Relaxed structures from a DFT study of the reaction O-H* + InMe3 → O-InMe2* + CH4 (first ligand exchange) on hydroxylated bixbyite In2O3(111), with 3.4 bridging OH per nm²

They can include metastable forms and reference structures, such as a clean host or a free molecule. Learned potentials proposed many of the starting structures, and made any amorphous part.

A slab (C3H21In49O78), relaxed in r2SCAN+rVV10 with the first 49 atoms held:
151
Lattice="14.3236 0 0 -7.1618 12.4046 0 0 0 27.5" pbc="T T F"
H 4.276 0.312 6.001
H 11.913 3.546 6
H 5.291 8.563 6
H 0.086 6.326 6.257
H -1.729 9.163 6.256
H 1.632 9.319 6.257
O 4.125 0.157 6.938
O 12.12 3.493 6.937
O 5.232 8.755 6.94
O -0.043 6.332 7.211
O 1.694 9.202 7.21
O -1.659 9.272 7.21
O 3.449 5.996 7.621
O -3.697 6.417 7.621
O 0.241 12.394 7.621
O 8.838 3.029 7.812
O 5.363 3.233 7.812
O 7.277 6.14 7.812
O 10.528 0.131 7.859
O 2.008 3.218 7.858
O 8.942 9.053 7.859
In -1.904 5.331 8.169
In 3.492 8.091 8.17
In -1.595 11.385 8.169
In 3.666 1.933 8.328
In 7.031 1.986 8.265
In 10.812 2.209 8.328
In 9.084 5.096 8.264
In 5.364 5.319 8.264
In 7 8.26 8.328
In -0.003 8.269 8.389
In 1.7 5.216 8.525
In -3.497 8.32 8.525
In 1.79 11.269 8.525
In 0.347 2.245 8.673
In -5.394 10.978 8.673
In 5.04 11.583 8.672
O 1.87 0.644 8.817
O 12.826 1.298 8.816
O 6.782 10.46 8.818
O -0.257 4.351 9.133
O 3.517 10.007 9.134
O -3.268 10.448 9.133
O 5.279 0.783 9.196
O 11.002 4.181 9.196
O 5.197 7.437 9.195
O -1.653 7.294 9.305
O 1.667 7.327 9.305
O -0.021 10.185 9.306
O 7.309 2.249 10.328
O 5.442 4.943 10.331
O 8.716 5.212 10.327
O 10.549 1.843 10.523
O 3.483 2.344 10.526
O 7.447 8.218 10.526
O 1.942 4.88 10.694
O -3.91 8.278 10.687
O 1.96 11.644 10.689
O 0.291 2.022 10.85
O -5.56 11.144 10.849
O 5.263 11.646 10.846
In 2.056 0.878 11.164
In 5.417 1.283 11.206
In 12.533 1.346 11.168
In 10.499 4.052 11.206
In 5.559 7.068 11.208
In 6.887 10.185 11.172
In -0.007 4.144 11.308
In -3.582 10.331 11.305
In 3.576 10.337 11.313
In 7.158 4.136 11.367
In 8.759 1.199 11.459
In 3.815 4.211 11.475
In 1.784 6.926 11.457
In 8.9 6.988 11.465
In -2.063 7.393 11.453
In 0.268 10.485 11.452
O -0.295 6.258 11.768
O 1.894 9.025 11.775
O -1.606 9.532 11.767
O -1.937 3.388 11.946
O -3.268 12.386 11.946
O 5.192 9.034 11.95
O 6.878 0.046 12.122
O 10.836 5.933 12.133
O 3.761 6.404 12.143
O 5.6 3.036 12.387
O 8.884 3.327 12.373
O 6.995 6.035 12.375
O 12.646 0.944 13.305
O 1.672 1.002 13.321
O 7.184 10.498 13.314
O 9.13 0.846 13.461
O 0.261 3.969 13.477
O 3.346 4.023 13.491
O 9.019 7.491 13.468
O -3.885 10.187 13.475
O 3.61 10.668 13.487
O 1.489 6.981 13.801
O -1.866 7.625 13.799
O 0.362 10.202 13.804
In -1.772 9.687 13.946
In -0.354 6.042 13.951
In 2.108 9.095 13.957
In -1.703 3.06 14.112
In 5.359 9.422 14.114
In -3.701 12.314 14.092
In -0.003 0.014 14.214
In 7.333 0.001 14.314
In 3.494 6.056 14.332
In 10.647 6.349 14.331
In 8.959 2.955 14.447
In 7.286 6.3 14.449
In 10.836 0.179 14.464
In 1.853 2.952 14.475
In 5.251 3.189 14.463
In 8.749 9.303 14.473
O -1.793 11.631 14.731
O -2.01 5.061 14.771
O 3.782 8.147 14.772
O 7.044 2.115 14.88
O 8.952 5.049 14.882
O 5.466 5.258 14.874
O 10.883 2.27 15.033
O 6.909 8.311 15.037
O 3.661 1.818 15.135
O 0.002 1.962 15.361
O -5.484 11.427 15.388
O 5.465 11.472 15.402
O 2.183 4.796 15.692
O -4.107 8.138 15.682
O 1.927 11.889 15.683
H -0.032 1.973 16.326
H -5.318 11.552 16.332
H 5.536 11.366 16.357
H 2.38 4.732 16.632
H -4.125 8.075 16.641
H 1.868 12.013 16.634
H -2.851 11.357 16.892
H 6.215 2.799 17.348
H 5.01 4.097 17.262
In 3.699 1.633 17.394
H 1.19 3.073 17.557
C 5.247 3.134 17.725
C -3.207 11.892 17.774
H 0.963 1.335 17.904
C 1.64 2.19 18.018
H -4.133 11.433 18.138
H -2.459 11.754 18.559
H 5.348 3.311 18.799
H 1.688 2.395 19.092

A slab (C3H21In49O78), relaxed in r2SCAN+rVV10 with the first 49 atoms held:
151
Lattice="14.3236 0 0 -7.1618 12.4046 0 0 0 27.5" pbc="T T F"
H 4.276 0.312 6.001
H 11.913 3.546 6
H 5.291 8.563 6
H 0.086 6.326 6.257
H -1.729 9.163 6.256
H 1.632 9.319 6.257
O 4.125 0.157 6.938
O 12.12 3.493 6.937
O 5.232 8.755 6.94
O -0.043 6.332 7.211
O 1.694 9.202 7.21
O -1.659 9.272 7.21
O 3.449 5.996 7.621
O -3.697 6.417 7.621
O 0.241 12.394 7.621
O 8.838 3.029 7.812
O 5.363 3.233 7.812
O 7.277 6.14 7.812
O 10.528 0.131 7.859
O 2.008 3.218 7.858
O 8.942 9.053 7.859
In -1.904 5.331 8.169
In 3.492 8.091 8.17
In -1.595 11.385 8.169
In 3.666 1.933 8.328
In 7.031 1.986 8.265
In 10.812 2.209 8.328
In 9.084 5.096 8.264
In 5.364 5.319 8.264
In 7 8.26 8.328
In -0.003 8.269 8.389
In 1.7 5.216 8.525
In -3.497 8.32 8.525
In 1.79 11.269 8.525
In 0.347 2.245 8.673
In -5.394 10.978 8.673
In 5.04 11.583 8.672
O 1.87 0.644 8.817
O 12.826 1.298 8.816
O 6.782 10.46 8.818
O -0.257 4.351 9.133
O 3.517 10.007 9.134
O -3.268 10.448 9.133
O 5.279 0.783 9.196
O 11.002 4.181 9.196
O 5.197 7.437 9.195
O -1.653 7.294 9.305
O 1.667 7.327 9.305
O -0.021 10.185 9.306
O 7.317 2.242 10.332
O 5.447 4.943 10.327
O 8.716 5.206 10.328
O 10.547 1.845 10.526
O 3.478 2.341 10.525
O 7.448 8.215 10.523
O 1.943 4.88 10.687
O -3.907 8.281 10.688
O 1.96 11.647 10.695
O 0.287 2.018 10.848
O -5.56 11.14 10.846
O 5.26 11.646 10.849
In 2.056 0.872 11.171
In 5.418 1.28 11.208
In 12.531 1.343 11.163
In 10.499 4.051 11.205
In 5.561 7.067 11.206
In 6.886 10.181 11.168
In 0.002 4.138 11.305
In -3.583 10.333 11.313
In 3.571 10.328 11.309
In 7.158 4.132 11.367
In 8.764 1.199 11.476
In 3.817 4.214 11.465
In 1.786 6.923 11.454
In 8.901 6.987 11.459
In -2.057 7.394 11.452
In 0.267 10.488 11.457
O -0.294 6.248 11.768
O 1.885 9.021 11.769
O -1.606 9.533 11.776
O -1.935 3.382 11.943
O 5.191 9.033 11.945
O -3.262 12.384 11.951
O 6.892 0.055 12.144
O 10.839 5.934 12.121
O 3.762 6.419 12.133
O 5.594 3.042 12.374
O 8.889 3.332 12.387
O 6.995 6.031 12.373
O 12.616 0.95 13.321
O 1.636 0.972 13.312
O 7.179 10.479 13.304
O 9.162 0.886 13.493
O 0.276 3.944 13.477
O 3.321 4.066 13.468
O 9.022 7.485 13.461
O -3.887 10.198 13.487
O 3.59 10.648 13.477
O 1.486 6.977 13.799
O -1.859 7.618 13.802
O 0.367 10.205 13.803
In -0.346 6.027 13.947
In 2.102 9.079 13.952
In -1.774 9.684 13.958
In -1.659 3.045 14.088
In 5.358 9.4 14.112
In -3.682 12.335 14.114
In 7.147 12.395 14.211
In 3.495 6.047 14.332
In 10.651 6.349 14.314
In 0.167 12.403 14.333
In 5.218 3.16 14.449
In 7.28 6.282 14.448
In 10.837 0.132 14.476
In 1.888 2.923 14.472
In 8.928 2.954 14.463
In 8.746 9.295 14.464
O -2.021 5.037 14.725
O 3.779 8.134 14.771
O -1.789 11.606 14.773
O 7.03 2.104 14.872
O 8.963 5.043 14.881
O 5.468 5.229 14.881
O 3.667 1.828 15.038
O 6.911 8.291 15.033
O 10.913 2.271 15.128
O 0.008 1.935 15.391
O -5.511 11.401 15.402
O 5.456 11.424 15.359
O 2.158 4.778 15.682
O -4.102 8.127 15.681
O 1.919 11.898 15.695
H -0.175 1.991 16.338
H 5.47 11.392 16.325
H -5.46 11.517 16.357
H 2.228 4.79 16.641
H -4.165 8.021 16.634
H 1.876 12.097 16.636
H -1.004 4.055 16.89
H 8.256 2.285 17.237
In 11.056 2.456 17.38
H 8.741 3.983 17.382
H 3.969 11.982 17.571
C 8.961 2.968 17.721
H 12.758 0.269 17.835
C -1.61 3.839 17.772
C 11.684 0.417 18.002
H -1.999 4.799 18.118
H -0.966 3.432 18.557
H 8.761 2.923 18.795
H 11.535 0.361 19.084

A slab (C3H21In49O78), relaxed in r2SCAN+rVV10 with the first 49 atoms held:
151
Lattice="14.3236 0 0 -7.1618 12.4046 0 0 0 27.5" pbc="T T F"
H 4.276 0.312 6.001
H 11.913 3.546 6
H 5.291 8.563 6
H 0.086 6.326 6.257
H -1.729 9.163 6.256
H 1.632 9.319 6.257
O 4.125 0.157 6.938
O 12.12 3.493 6.937
O 5.232 8.755 6.94
O -0.043 6.332 7.211
O 1.694 9.202 7.21
O -1.659 9.272 7.21
O 3.449 5.996 7.621
O -3.697 6.417 7.621
O 0.241 12.394 7.621
O 8.838 3.029 7.812
O 5.363 3.233 7.812
O 7.277 6.14 7.812
O 10.528 0.131 7.859
O 2.008 3.218 7.858
O 8.942 9.053 7.859
In -1.904 5.331 8.169
In 3.492 8.091 8.17
In -1.595 11.385 8.169
In 3.666 1.933 8.328
In 7.031 1.986 8.265
In 10.812 2.209 8.328
In 9.084 5.096 8.264
In 5.364 5.319 8.264
In 7 8.26 8.328
In -0.003 8.269 8.389
In 1.7 5.216 8.525
In -3.497 8.32 8.525
In 1.79 11.269 8.525
In 0.347 2.245 8.673
In -5.394 10.978 8.673
In 5.04 11.583 8.672
O 1.87 0.644 8.817
O 12.826 1.298 8.816
O 6.782 10.46 8.818
O -0.257 4.351 9.133
O 3.517 10.007 9.134
O -3.268 10.448 9.133
O 5.279 0.783 9.196
O 11.002 4.181 9.196
O 5.197 7.437 9.195
O -1.653 7.294 9.305
O 1.667 7.327 9.305
O -0.021 10.185 9.306
O 7.315 2.249 10.325
O 5.448 4.95 10.328
O 8.719 5.213 10.328
O 10.55 1.842 10.522
O 3.478 2.341 10.519
O 7.445 8.217 10.527
O 1.947 4.888 10.689
O -3.909 8.279 10.689
O 1.958 11.642 10.692
O 0.292 2.022 10.847
O -5.56 11.139 10.845
O 5.255 11.64 10.851
In 2.056 0.871 11.166
In 5.414 1.282 11.204
In 12.534 1.346 11.165
In 10.502 4.051 11.206
In 5.567 7.07 11.206
In 6.886 10.185 11.164
In 0.001 4.141 11.312
In -3.581 10.332 11.314
In 3.566 10.33 11.317
In 7.163 4.133 11.366
In 8.759 1.198 11.461
In 3.821 4.211 11.451
In 1.788 6.93 11.453
In 8.904 6.988 11.465
In -2.057 7.393 11.458
In 0.26 10.491 11.458
O -0.289 6.254 11.778
O 1.891 9.024 11.785
O -1.611 9.529 11.774
O -1.934 3.389 11.942
O -3.267 12.384 11.947
O 5.189 9.033 11.962
O 6.875 0.058 12.126
O 10.839 5.933 12.135
O 3.77 6.431 12.149
O 5.599 3.042 12.368
O 8.889 3.326 12.375
O 6.998 6.032 12.373
O 12.646 0.94 13.3
O 1.651 0.978 13.309
O 7.192 10.486 13.302
O 3.319 4.043 13.444
O 9.137 0.836 13.46
O 0.266 3.95 13.484
O 9.017 7.487 13.469
O -3.882 10.198 13.491
O 3.59 10.627 13.511
O 1.513 6.985 13.785
O -1.857 7.621 13.805
O 0.352 10.224 13.769
In -0.337 6.035 13.961
In 2.07 9.092 13.979
In -1.771 9.685 13.963
In -1.694 3.057 14.104
In 5.374 9.444 14.104
In -3.674 12.339 14.112
In -0.001 0.005 14.206
In 7.324 0.011 14.322
In 3.482 6.01 14.306
In 10.654 6.347 14.331
In 8.966 2.95 14.45
In 5.234 3.151 14.442
In 7.282 6.286 14.445
In 10.838 0.173 14.466
In 1.885 2.921 14.462
In 8.75 9.298 14.468
O -2.001 5.058 14.772
O -1.787 11.613 14.776
O 7.053 2.122 14.878
O 8.956 5.048 14.885
O 5.458 5.231 14.865
O 3.785 8.141 14.874
O 3.674 1.834 15.041
O 10.894 2.269 15.031
O 6.891 8.301 15.037
O 0.024 1.943 15.396
O -5.504 11.404 15.401
O 5.473 11.475 15.362
O 2.136 4.791 15.661
O -4.117 8.126 15.694
O 1.922 11.915 15.679
H 0.823 9.476 16.243
H -0.115 1.949 16.349
H 5.482 11.31 16.315
H 0.648 7.698 16.359
H -5.439 11.518 16.356
H 2.371 4.791 16.594
H -4.2 8.004 16.644
H 1.868 11.912 16.638
C 1.13 8.578 16.793
H 4.487 5.724 17.134
In 3.306 8.256 17.091
H 5.498 9.85 17.591
H 4.049 10.924 17.565
H 0.72 8.708 17.8
C 3.971 6.333 17.882
C 4.447 9.956 17.879
H 3.143 5.761 18.307
H 4.682 6.527 18.687
H 4.413 9.926 18.971

A slab (C3H21In49O78), relaxed in r2SCAN+rVV10 with the first 49 atoms held:
151
Lattice="14.3236 0 0 -7.1618 12.4046 0 0 0 27.5" pbc="T T F"
H 4.276 0.312 6.001
H 11.913 3.546 6
H 5.291 8.563 6
H 0.086 6.326 6.257
H -1.729 9.163 6.256
H 1.632 9.319 6.257
O 4.125 0.157 6.938
O 12.12 3.493 6.937
O 5.232 8.755 6.94
O -0.043 6.332 7.211
O 1.694 9.202 7.21
O -1.659 9.272 7.21
O 3.449 5.996 7.622
O -3.696 6.416 7.621
O 0.241 12.394 7.621
O 8.838 3.029 7.812
O 5.363 3.233 7.812
O 7.277 6.14 7.812
O 10.528 0.13 7.859
O 2.008 3.218 7.858
O 8.942 9.052 7.859
In -1.904 5.331 8.169
In 3.492 8.091 8.17
In -1.595 11.385 8.169
In 3.666 1.933 8.328
In 7.031 1.986 8.265
In 10.812 2.209 8.328
In 9.084 5.096 8.264
In 5.364 5.319 8.264
In 7 8.26 8.328
In -0.003 8.269 8.389
In 1.7 5.216 8.525
In -3.497 8.32 8.525
In 1.79 11.269 8.525
In 0.347 2.245 8.673
In -5.394 10.978 8.673
In 5.04 11.583 8.672
O 1.87 0.644 8.817
O 12.826 1.298 8.816
O 6.782 10.46 8.818
O -0.257 4.351 9.133
O 3.517 10.007 9.134
O -3.268 10.448 9.133
O 5.279 0.783 9.196
O 11.002 4.181 9.196
O 5.198 7.437 9.195
O -1.653 7.294 9.305
O 1.667 7.327 9.305
O -0.021 10.185 9.306
O 7.315 2.246 10.327
O 5.453 4.947 10.327
O 8.719 5.216 10.331
O 10.553 1.842 10.526
O 3.48 2.343 10.522
O 7.448 8.213 10.525
O 1.939 4.881 10.688
O -3.909 8.279 10.694
O 1.959 11.648 10.687
O 0.29 2.02 10.846
O -5.558 11.138 10.85
O 5.266 11.645 10.848
In 2.058 0.874 11.169
In 5.419 1.283 11.206
In 12.536 1.345 11.171
In 10.501 4.053 11.208
In 5.561 7.068 11.205
In 6.891 10.182 11.164
In 0 4.136 11.314
In -3.572 10.335 11.308
In 3.572 10.338 11.305
In 7.162 4.134 11.367
In 8.761 1.199 11.466
In 3.818 4.216 11.457
In 1.782 6.926 11.452
In 8.898 6.991 11.475
In -2.059 7.393 11.457
In 0.269 10.491 11.454
O -0.296 6.248 11.775
O 1.892 9.025 11.767
O -1.598 9.528 11.768
O 5.196 9.039 11.944
O -3.261 12.385 11.946
O -1.936 3.388 11.951
O 6.879 0.05 12.133
O 10.824 5.942 12.143
O 3.76 6.422 12.121
O 5.599 3.043 12.372
O 8.888 3.326 12.375
O 6.989 6.034 12.387
O 12.659 0.931 13.313
O 1.654 0.977 13.306
O 7.19 10.453 13.319
O 9.137 0.844 13.468
O 0.27 3.943 13.489
O 3.325 4.07 13.457
O 8.97 7.492 13.491
O -3.859 10.191 13.477
O 3.599 10.672 13.474
O 1.489 6.985 13.805
O -1.865 7.621 13.801
O 0.371 10.203 13.798
In 2.11 9.092 13.946
In -0.344 6.029 13.956
In -1.756 9.686 13.951
In -1.684 3.049 14.114
In 5.35 9.45 14.089
In -3.663 12.346 14.112
In -7.152 12.396 14.215
In 7.334 0.004 14.332
In 3.494 6.049 14.313
In 10.655 6.347 14.333
In 8.972 2.941 14.45
In 5.238 3.165 14.446
In 10.842 0.173 14.472
In 1.897 2.928 14.464
In 7.295 6.26 14.464
In 8.788 9.32 14.474
O 3.805 8.138 14.729
O -2.001 5.053 14.771
O -1.776 11.611 14.771
O 7.056 2.123 14.88
O 8.978 5.038 14.876
O 5.468 5.242 14.876
O 3.684 1.841 15.033
O 10.902 2.262 15.037
O 6.901 8.322 15.133
O 0.037 1.933 15.401
O -5.468 11.416 15.362
O 5.473 11.438 15.385
O 2.182 4.786 15.687
O -4.103 8.112 15.691
O 1.938 11.887 15.681
H 5.496 11.228 16.328
H -5.441 11.438 16.328
H -0.091 1.926 16.356
H 2.346 4.767 16.635
H -4.256 7.974 16.631
H 1.894 11.927 16.64
H 4.065 9.207 16.899
H 8.088 5.972 17.26
H 6.349 5.646 17.351
In 6.699 8.394 17.39
H -5.099 9.809 17.552
C 7.149 6.287 17.726
C 4.728 9.288 17.763
H 7.848 10.887 17.916
C 8.237 9.867 18.019
H 4.801 10.335 18.078
H 4.252 8.75 18.587
H 7.252 6.109 18.799
H 8.394 9.712 19.09

A slab (C2H17In49O78), relaxed in r2SCAN+rVV10 with the first 49 atoms held:
146
Lattice="14.3236 0 0 -7.1618 12.4046 0 0 0 27.5" pbc="T T F"
H 4.276 0.312 6.001
H 11.913 3.546 6
H 5.291 8.563 6
H 0.086 6.326 6.257
H -1.729 9.163 6.256
H 1.632 9.319 6.257
O 4.125 0.157 6.938
O 12.12 3.493 6.937
O 5.232 8.755 6.94
O -0.043 6.332 7.211
O 1.694 9.202 7.21
O -1.659 9.272 7.21
O 3.449 5.996 7.621
O -3.697 6.417 7.621
O 0.241 12.394 7.621
O 8.838 3.029 7.812
O 5.363 3.233 7.812
O 7.277 6.14 7.812
O 10.528 0.131 7.859
O 2.008 3.218 7.858
O 8.942 9.053 7.859
In -1.904 5.331 8.169
In 3.492 8.091 8.17
In -1.595 11.385 8.169
In 3.666 1.933 8.328
In 7.031 1.986 8.265
In 10.812 2.209 8.328
In 9.084 5.096 8.264
In 5.364 5.319 8.264
In 7 8.26 8.328
In -0.003 8.269 8.389
In 1.7 5.216 8.525
In -3.497 8.32 8.525
In 1.79 11.269 8.525
In 0.347 2.245 8.673
In -5.394 10.978 8.673
In 5.04 11.583 8.672
O 1.87 0.644 8.817
O 12.826 1.298 8.816
O 6.782 10.46 8.818
O -0.257 4.351 9.133
O 3.517 10.007 9.134
O -3.268 10.448 9.133
O 5.279 0.783 9.196
O 11.002 4.181 9.196
O 5.197 7.437 9.195
O -1.653 7.294 9.305
O 1.667 7.327 9.305
O -0.021 10.185 9.306
O 7.324 2.228 10.34
O 5.449 4.941 10.329
O 8.723 5.187 10.339
O 10.542 1.833 10.547
O 3.473 2.351 10.525
O 7.452 8.205 10.521
O 1.941 4.888 10.685
O -3.901 8.276 10.693
O 1.956 11.652 10.706
O 0.299 2.03 10.838
O -5.55 11.14 10.834
O 5.263 11.647 10.843
In 12.548 1.352 11.149
In 2.047 0.87 11.173
In 5.387 1.309 11.188
In 10.497 4.035 11.209
In 5.566 7.08 11.214
In 6.895 10.179 11.17
In 0.002 4.148 11.305
In -3.579 10.335 11.313
In 3.579 10.33 11.315
In 7.158 4.119 11.367
In 0.267 10.481 11.438
In 8.77 1.183 11.531
In 3.812 4.23 11.464
In 1.78 6.93 11.453
In 8.904 6.978 11.463
In -2.061 7.389 11.459
O -0.291 6.26 11.771
O 1.86 9.033 11.774
O -1.592 9.538 11.787
O -1.927 3.401 11.924
O 5.198 9.046 11.965
O -3.268 12.392 11.954
O 6.853 0.053 12.086
O 10.838 5.918 12.131
O 3.758 6.432 12.125
O 5.596 3.039 12.388
O 8.886 3.26 12.393
O 6.995 6.017 12.374
O 1.62 0.971 13.311
O 12.676 0.975 13.268
O 7.259 10.458 13.271
O 0.273 3.965 13.474
O 3.311 4.086 13.464
O 9.028 7.466 13.465
O -3.875 10.181 13.473
O 3.554 10.673 13.463
O 9.06 0.744 13.638
O 1.486 7.001 13.802
O -1.861 7.621 13.792
In 2.104 9.101 13.944
O 0.364 10.263 13.9
In -0.34 6.04 13.956
In -1.784 9.679 13.966
In -1.673 3.073 14.089
In -3.74 12.338 14.111
In 7.127 0.075 14.205
In 5.381 9.475 14.152
In 7.142 12.367 14.235
In 3.494 6.078 14.328
In 10.653 6.336 14.329
In 10.962 0.177 14.418
In 7.274 6.294 14.449
In 1.873 2.935 14.468
In 8.948 2.951 14.476
In 5.187 3.195 14.454
In 8.754 9.285 14.453
O -1.996 5.067 14.778
O 3.787 8.162 14.757
O -1.854 11.614 14.784
O 7.007 2.131 14.897
O 8.943 5.041 14.89
O 5.455 5.251 14.892
O 3.655 1.841 15.032
O 10.894 2.302 14.968
O 6.922 8.293 15.043
O 5.552 11.388 15.3
O 0.015 1.96 15.383
O -5.453 11.399 15.4
O 2.165 4.801 15.684
O -4.083 8.128 15.684
H -0.153 1.946 16.333
H -5.392 11.516 16.354
O 3.003 11.985 16.36
H 2.293 4.795 16.636
H -4.2 7.995 16.629
H 9.796 0.361 16.788
H 3.889 8.834 17.253
In 4.873 11.346 17.336
H 12.389 1.621 17.517
H 5.607 8.76 17.639
C 4.674 9.278 17.866
H -0.47 0.829 18.177
C 12.761 0.813 18.153
H 4.437 9.156 18.922
H 12.408 0.988 19.169

A slab (C2H17In49O78), relaxed in r2SCAN+rVV10 with the first 49 atoms held:
146
Lattice="14.3236 0 0 -7.1618 12.4046 0 0 0 27.5" pbc="T T F"
H 4.276 0.312 6.001
H 11.913 3.546 6
H 5.291 8.563 6
H 0.086 6.326 6.257
H -1.729 9.163 6.256
H 1.632 9.319 6.257
O 4.125 0.157 6.938
O 12.12 3.493 6.937
O 5.232 8.755 6.94
O -0.043 6.332 7.211
O 1.694 9.202 7.21
O -1.659 9.272 7.21
O 3.449 5.996 7.621
O -3.697 6.417 7.621
O 0.241 12.394 7.621
O 8.838 3.029 7.812
O 5.363 3.233 7.812
O 7.277 6.14 7.812
O 10.528 0.131 7.859
O 2.008 3.218 7.858
O 8.942 9.053 7.859
In -1.904 5.331 8.169
In 3.492 8.091 8.17
In -1.595 11.385 8.169
In 3.666 1.933 8.328
In 7.031 1.986 8.265
In 10.812 2.209 8.328
In 9.084 5.096 8.264
In 5.364 5.319 8.264
In 7 8.26 8.328
In -0.003 8.269 8.389
In 1.7 5.216 8.525
In -3.497 8.32 8.525
In 1.79 11.269 8.525
In 0.347 2.245 8.673
In -5.394 10.978 8.673
In 5.04 11.583 8.672
O 1.87 0.644 8.817
O 12.826 1.298 8.816
O 6.782 10.46 8.818
O -0.257 4.351 9.133
O 3.517 10.007 9.134
O -3.268 10.448 9.133
O 5.279 0.783 9.196
O 11.002 4.181 9.196
O 5.197 7.437 9.195
O -1.653 7.294 9.305
O 1.667 7.327 9.305
O -0.021 10.185 9.306
O 7.324 2.227 10.339
O 5.449 4.94 10.328
O 8.723 5.187 10.339
O 10.542 1.833 10.547
O 3.473 2.35 10.525
O 7.452 8.205 10.521
O 1.941 4.889 10.685
O -3.901 8.276 10.693
O 1.956 11.652 10.706
O 0.299 2.03 10.838
O -5.55 11.14 10.834
O 5.263 11.647 10.843
In 12.548 1.352 11.149
In 2.047 0.869 11.173
In 5.387 1.309 11.188
In 10.497 4.034 11.209
In 5.565 7.08 11.214
In 6.895 10.179 11.17
In 0.002 4.148 11.305
In -3.579 10.335 11.313
In 3.579 10.33 11.315
In 7.158 4.118 11.367
In 0.267 10.481 11.438
In 8.77 1.183 11.531
In 3.812 4.229 11.463
In 1.78 6.931 11.453
In 8.904 6.978 11.463
In -2.061 7.388 11.459
O -0.291 6.26 11.771
O 1.861 9.033 11.775
O -1.592 9.539 11.786
O -1.927 3.401 11.924
O 5.198 9.046 11.964
O -3.268 12.391 11.954
O 6.852 0.052 12.086
O 10.837 5.918 12.132
O 3.758 6.432 12.125
O 5.595 3.039 12.387
O 8.885 3.261 12.392
O 6.995 6.017 12.373
O 1.62 0.97 13.312
O 12.676 0.974 13.269
O 7.257 10.46 13.271
O 0.272 3.966 13.474
O 3.311 4.084 13.463
O 9.028 7.466 13.465
O -3.875 10.182 13.474
O 3.555 10.672 13.464
O 9.06 0.744 13.637
O 1.486 7.002 13.802
O -1.861 7.621 13.792
In 2.104 9.1 13.945
O 0.365 10.263 13.901
In -0.34 6.041 13.956
In -1.783 9.679 13.966
In -1.674 3.074 14.089
In 5.383 9.476 14.15
In -3.74 12.338 14.11
In 7.127 0.075 14.205
In 7.14 12.366 14.238
In 3.493 6.076 14.327
In 10.652 6.336 14.329
In 10.962 0.179 14.418
In 7.273 6.294 14.449
In 1.872 2.934 14.467
In 8.947 2.952 14.475
In 5.187 3.194 14.454
In 8.754 9.285 14.453
O -1.996 5.068 14.778
O 3.789 8.161 14.757
O -1.853 11.614 14.784
O 7.007 2.13 14.899
O 8.942 5.041 14.889
O 5.454 5.25 14.892
O 3.655 1.841 15.032
O 10.893 2.304 14.967
O 6.921 8.294 15.04
O 5.55 11.386 15.304
O 0.017 1.961 15.383
O -5.453 11.397 15.401
O 2.166 4.8 15.683
O -4.085 8.126 15.685
H -0.15 1.947 16.334
H -5.392 11.513 16.355
O 2.999 11.997 16.359
H 2.291 4.796 16.636
H -4.203 7.991 16.63
H 9.796 0.376 16.784
H 4.25 8.739 17.051
In 4.866 11.353 17.34
H 12.401 1.625 17.512
C 4.593 9.306 17.918
C 12.774 0.816 18.146
H -0.456 0.824 18.16
H 5.533 8.878 18.268
H 3.853 9.239 18.716
H 12.433 0.996 19.166
